Relaxed point defects in Hf2Se (P63/mmc)

Each is one defect in a periodic cell, named by the atoms that it adds and removes. Nearby atoms may have rearranged, and its site needn't be the most stable one. Unless it was free, the lattice is the bulk crystal's, which may come from another functional.

One interstitial F atom (FHf48Se24), relaxed in r2SCAN with the lattice free:
73
Lattice="-10.3409 -5.9703 0 10.3409 -5.9703 0 0 0 12.229" pbc="T T T"
Hf 0.002 -9.965 1.136
Hf -1.721 -6.974 1.148
Hf 1.724 -6.974 1.148
Hf -6.887 -3.999 1.148
Hf 6.89 -3.999 1.148
Hf -1.728 -1.012 1.148
Hf 1.731 -1.012 1.148
Hf -5.171 -6.979 1.155
Hf 5.174 -6.979 1.155
Hf -3.445 -3.995 1.163
Hf 0.002 -3.997 1.155
Hf 3.449 -3.995 1.163
Se -1.727 -8.968 3.048
Se 1.73 -8.968 3.048
Se 0.002 -0.02 3.048
Se -6.894 -5.984 3.062
Se -3.448 -5.988 3.057
Se 0.002 -5.986 3.062
Se 3.451 -5.988 3.057
Se 6.897 -5.984 3.062
Se -5.17 -2.996 3.057
Se -1.718 -3 3.057
Se 1.721 -3 3.057
Se 5.174 -2.996 3.057
Hf 0.002 -9.965 4.876
Hf -5.168 -6.981 4.973
Hf -1.731 -6.978 4.959
Hf 1.734 -6.978 4.959
Hf 5.171 -6.981 4.973
Hf -6.887 -3.988 4.959
Hf -3.445 -3.995 4.954
Hf 0.002 -3.994 4.973
Hf 3.449 -3.995 4.954
Hf 6.89 -3.988 4.959
Hf -1.719 -1.018 4.959
Hf 1.722 -1.018 4.959
F 0.002 -9.965 7.029
Hf -3.431 -7.984 7.267
Hf 3.434 -7.984 7.267
Hf 0.002 -7.782 7.279
Hf -8.449 -5.087 7.279
Hf 8.452 -5.087 7.279
Hf -5.14 -4.986 7.269
Hf -1.74 -4.967 7.269
Hf 1.743 -4.967 7.269
Hf 5.143 -4.986 7.269
Hf -3.457 -2.032 7.269
Hf 0.002 -1.988 7.267
Hf 3.46 -2.032 7.269
Se -1.743 -8.958 9.183
Se 1.746 -8.958 9.183
Se -6.854 -6.007 9.201
Se -3.436 -5.984 9.179
Se 3.44 -5.984 9.179
Se 6.857 -6.007 9.201
Se 0.002 -5.941 9.201
Se -5.173 -3.008 9.179
Se -1.727 -2.993 9.179
Se 1.73 -2.993 9.179
Se 5.176 -3.008 9.179
Se 0.002 -0.039 9.183
Hf -3.442 -7.977 11.083
Hf 0.002 -7.971 11.075
Hf 3.445 -7.977 11.083
Hf -8.612 -4.992 11.075
Hf -5.157 -4.987 11.091
Hf -1.731 -4.981 11.091
Hf 1.734 -4.981 11.091
Hf 5.16 -4.987 11.091
Hf 8.615 -4.992 11.075
Hf -3.449 -2.017 11.091
Hf 0.002 -2.001 11.083
Hf 3.452 -2.017 11.091
